Relaxed structures: I-42d AgInTe2(001) on Fd-3m Si(110)

3 cells of AgInTe2(001) on 6 of Si(110), with [010] along [1-1-2]; the film is strained by +2.4% and −3.5% in the plane and +1.0% along its normal. The learned potential PET-MAD placed the film on the substrate, for up to three pairs of terminations. DFT then relaxed up to 6 Å on each side of the interface, with the rest of the substrate held and the rest of the film rigid, and the same atoms of each slab alone.

The interface (21 Ag, 12 H, 21 In, 144 Si and 42 Te atoms), relaxed in r2SCAN+rVV10:
240
Lattice="3.8403 5.431 0 -15.3612 10.862 0 0 0 60.48" pbc="T T F"
H 0.008 2.223 7.313
H -5.749 4.58 7.313
H -1.909 4.58 7.313
H 1.932 4.58 7.313
H -7.672 7.654 7.313
H -3.832 7.654 7.313
H 0.008 7.654 7.313
H -13.43 10.011 7.313
H -9.589 10.011 7.313
H -5.749 10.011 7.313
H -11.513 13.085 7.313
H -7.672 13.085 7.313
Si 0.008 1.355 8.529
Si -5.753 5.451 8.528
Si -1.913 5.451 8.528
Si 1.927 5.451 8.528
Si -7.672 6.786 8.529
Si -3.832 6.786 8.529
Si 0.008 6.786 8.529
Si -13.434 10.882 8.528
Si -9.593 10.882 8.528
Si -5.753 10.882 8.528
Si -11.513 12.217 8.529
Si -7.672 12.217 8.529
Si -3.834 2.723 10.429
Si 0.006 2.723 10.429
Si -5.754 4.077 10.427
Si -1.914 4.077 10.427
Si 1.927 4.077 10.427
Si -11.515 8.154 10.429
Si -7.675 8.154 10.429
Si -3.834 8.154 10.429
Si -13.434 9.508 10.427
Si -9.594 9.508 10.427
Si -5.754 9.508 10.427
Si -11.515 13.585 10.429
Si 0.004 1.359 12.341
Si -5.758 5.435 12.343
Si -1.918 5.435 12.343
Si 1.922 5.435 12.343
Si -7.677 6.79 12.341
Si -3.836 6.79 12.341
Si 0.004 6.79 12.341
Si -13.439 10.866 12.343
Si -9.598 10.866 12.343
Si -5.758 10.866 12.343
Si -11.517 12.221 12.341
Si -7.677 12.221 12.341
Si -3.84 2.716 14.256
Si 0 2.716 14.256
Si -5.76 4.073 14.256
Si -1.92 4.073 14.256
Si 1.92 4.073 14.256
Si -11.521 8.147 14.256
Si -7.681 8.146 14.256
Si -3.84 8.146 14.256
Si -13.441 9.504 14.256
Si -9.601 9.504 14.256
Si -5.76 9.504 14.256
Si -11.521 13.578 14.256
Si 0 1.358 16.176
Si -5.76 5.431 16.176
Si -1.92 5.431 16.176
Si 1.92 5.431 16.176
Si -7.681 6.789 16.176
Si -3.84 6.789 16.176
Si 0 6.789 16.176
Si -13.441 10.862 16.176
Si -9.601 10.862 16.176
Si -5.76 10.862 16.176
Si -11.521 12.22 16.176
Si -7.681 12.22 16.176
Si -3.84 2.715 18.096
Si 0 2.716 18.096
Si -5.76 4.073 18.096
Si -1.92 4.073 18.096
Si 1.92 4.073 18.096
Si -11.521 8.146 18.096
Si -7.681 8.146 18.096
Si -3.84 8.146 18.096
Si -13.441 9.504 18.096
Si -9.601 9.504 18.096
Si -5.76 9.504 18.096
Si -11.521 13.578 18.096
Si 0 1.358 20.016
Si -5.76 5.431 20.016
Si -1.92 5.431 20.016
Si 1.92 5.431 20.016
Si -7.681 6.789 20.016
Si -3.84 6.789 20.016
Si 0 6.789 20.016
Si -13.441 10.862 20.016
Si -9.601 10.862 20.016
Si -5.76 10.862 20.016
Si -11.521 12.22 20.016
Si -7.681 12.22 20.016
Si -3.84 2.715 21.937
Si 0 2.716 21.937
Si -5.76 4.073 21.937
Si -1.92 4.073 21.937
Si 1.92 4.073 21.937
Si -11.521 8.146 21.937
Si -7.681 8.146 21.937
Si -3.84 8.146 21.937
Si -13.441 9.504 21.937
Si -9.601 9.504 21.937
Si -5.76 9.504 21.937
Si -11.521 13.578 21.937
Si 0 1.358 23.857
Si -5.76 5.431 23.857
Si -1.92 5.431 23.857
Si 1.92 5.431 23.857
Si -7.681 6.789 23.857
Si -3.84 6.789 23.857
Si 0 6.789 23.857
Si -13.441 10.862 23.857
Si -9.601 10.862 23.857
Si -5.76 10.862 23.857
Si -11.521 12.22 23.857
Si -7.681 12.22 23.857
Si -7.659 8.192 25.732
Si -9.603 9.474 25.729
Si -0.032 2.692 25.806
Si -5.744 4.087 25.78
Si -1.934 4.082 25.786
Si 1.883 4.066 25.814
Si 0.005 8.127 25.802
Si -3.834 8.175 25.798
Si -5.744 9.56 25.825
Si -11.552 13.558 25.774
Si -7.705 13.584 25.753
Si -9.636 14.918 25.759
Si -5.771 5.556 27.623
Si -9.57 10.809 27.628
Si -11.537 12.088 27.611
Si -0.031 1.322 27.726
Si -1.975 5.442 27.722
Si -7.699 6.909 27.672
Si -13.499 10.778 27.704
Si -7.723 12.257 27.677
Si 1.932 5.338 27.827
Si 0.005 6.774 27.756
Si -3.848 6.892 27.783
Si -5.771 10.958 27.758
Si -11.636 8.243 29.535
Si -11.345 13.347 29.547
Si 1.969 3.721 29.632
Si -1.72 4.01 29.603
Si -5.878 4.309 29.574
Si -7.55 8.297 29.598
Si -9.69 9.491 29.585
Si -0.143 8.235 29.675
Si -3.934 8.392 29.651
Si -13.556 9.591 29.744
Si 0.011 2.418 29.812
Si -5.799 9.838 29.831
Te -0.938 6.097 31.135
Te -6.614 6.314 31.211
Te -10.631 11.325 31.232
Ag -14.311 11.403 31.256
In -7.952 12.37 31.764
Ag -2.674 3.119 31.895
Ag -5.453 11.243 31.928
In 1.821 4.535 32.08
In -3.833 7.422 32.059
Te -8.756 8.569 33.237
Te -13.505 12.852 33.532
Te -3.432 5.163 33.681
Te -9.154 13.952 33.736
Te 1.258 6.548 33.892
Te -4.319 9.476 33.963
Ag -1.165 5.749 35.236
In -10.688 8.473 35.249
Ag -6.904 9.221 35.218
Ag -11.247 12.933 35.194
In -0.173 1.289 35.319
In -5.79 4.816 35.263
Te -0.781 3.513 36.856
Te -5.901 7.134 36.856
Te -1.409 8 36.853
Te -11.022 10.754 36.856
Te -6.529 11.621 36.853
Te -11.65 15.241 36.853
Ag 1.465 3.952 38.434
Ag -3.655 7.572 38.434
Ag -8.775 11.193 38.434
In -3.016 3.043 38.478
In -8.136 6.664 38.478
In -13.257 10.284 38.478
Te -3.35 5.335 40.058
Te 1.162 6.186 40.059
Te -8.47 8.956 40.058
Te -3.959 9.806 40.059
Te -13.591 12.576 40.058
Te -9.079 13.427 40.059
Ag -0.45 1.229 41.654
Ag -5.57 4.85 41.654
In -1.093 5.758 41.669
Ag -10.69 8.471 41.654
In -6.214 9.379 41.669
In -11.334 12.999 41.669
Te -0.769 3.474 43.263
Te -5.889 7.095 43.263
Te -1.421 8.039 43.265
Te -11.01 10.715 43.263
Te -6.541 11.659 43.265
Te -11.662 15.28 43.265
Ag -3.015 3.047 44.844
Ag -8.135 6.667 44.844
Ag -13.256 10.288 44.844
In 1.464 3.948 44.888
In -3.656 7.569 44.888
In -8.776 11.19 44.888
Te -3.319 5.28 46.468
Te 1.131 6.24 46.467
Te -8.439 8.901 46.468
Te -3.99 9.861 46.467
Te -13.559 12.522 46.468
Te -9.11 13.481 46.467
In -0.436 1.276 48.056
In -5.557 4.897 48.056
Ag -1.064 5.504 48.071
In -10.677 8.518 48.056
Ag -6.184 9.124 48.071
Ag -11.305 12.745 48.071
Te -1.491 7.934 49.51
Te -6.612 11.555 49.51
Te -11.732 15.176 49.51
Te -0.655 3.422 49.863
Te -5.776 7.043 49.863
Te -10.896 10.663 49.863
In -2.978 2.381 51.02
In -8.098 6.002 51.02
In -13.219 9.623 51.02
Ag 1.671 4.863 51.286
Ag -3.449 8.484 51.286
Ag -8.57 12.105 51.286
Te 0.558 6.328 53.2
Te -4.562 9.949 53.2
Te -9.682 13.57 53.2

The strained slab of I-42d AgInTe2(001) alone (21 Ag, 21 In and 42 Te atoms), relaxed in r2SCAN+rVV10:
84
Lattice="3.8403 5.431 0 -15.3612 10.862 0 0 0 38.4" pbc="T T F"
Te -0.788 4.222 7.683
Te -5.913 7.849 7.687
Te -11.036 11.473 7.688
Ag -2.213 2.939 9.529
Ag -7.333 6.554 9.527
Ag -12.452 10.169 9.525
In 0.742 3.951 9.815
In -4.38 7.572 9.816
In -9.502 11.192 9.817
Te -3.452 5.251 11.053
Te -8.574 8.871 11.052
Te -13.695 12.491 11.052
Te 1.007 6.369 11.244
Te -4.113 9.989 11.245
Te -9.235 13.609 11.247
Ag -1.339 5.824 12.748
Ag -6.462 9.445 12.748
Ag -11.585 13.066 12.749
In -0.51 1.299 12.797
In -5.63 4.919 12.797
In -10.751 8.54 12.797
Te -0.871 3.59 14.384
Te -5.992 7.211 14.384
Te -1.499 8.077 14.381
Te -11.112 10.832 14.384
Te -6.62 11.698 14.381
Te -11.74 15.318 14.381
In -3.107 3.12 16.006
Ag 1.375 4.029 15.962
In -8.227 6.741 16.006
Ag -3.745 7.65 15.962
In -13.347 10.362 16.006
Ag -8.866 11.27 15.962
Te -3.44 5.412 17.585
Te 1.071 6.263 17.587
Te -8.561 9.033 17.585
Te -4.049 9.883 17.587
Te -13.681 12.653 17.585
Te -9.17 13.504 17.587
Ag -0.54 1.307 19.182
Ag -5.66 4.927 19.182
In -1.184 5.835 19.197
Ag -10.781 8.548 19.182
In -6.304 9.456 19.197
In -11.425 13.076 19.197
Te -0.859 3.551 20.79
Te -5.98 7.172 20.79
Te -1.511 8.116 20.793
Te -11.1 10.793 20.79
Te -6.632 11.737 20.793
Te -11.752 15.357 20.793
Ag -3.105 3.124 22.371
In 1.374 4.025 22.415
Ag -8.226 6.745 22.371
In -3.746 7.646 22.415
Ag -13.346 10.365 22.371
In -8.867 11.267 22.415
Te -3.409 5.358 23.996
Te 1.04 6.317 23.995
Te -8.53 8.978 23.996
Te -4.08 9.938 23.995
Te -13.65 12.599 23.996
Te -9.201 13.559 23.995
In -0.527 1.353 25.584
In -5.647 4.974 25.584
Ag -1.155 5.581 25.599
In -10.768 8.595 25.584
Ag -6.275 9.202 25.599
Ag -11.395 12.822 25.599
Te -1.582 8.011 27.037
Te -6.702 11.632 27.037
Te -11.822 15.253 27.037
Te -0.746 3.499 27.39
Te -5.866 7.12 27.39
Te -10.986 10.741 27.39
In -3.068 2.458 28.548
In -8.189 6.079 28.548
In -13.309 9.7 28.548
Ag 1.581 4.941 28.813
Ag -3.54 8.561 28.813
Ag -8.66 12.182 28.813
Te 0.468 6.406 30.727
Te -4.653 10.026 30.727
Te -9.773 13.647 30.727
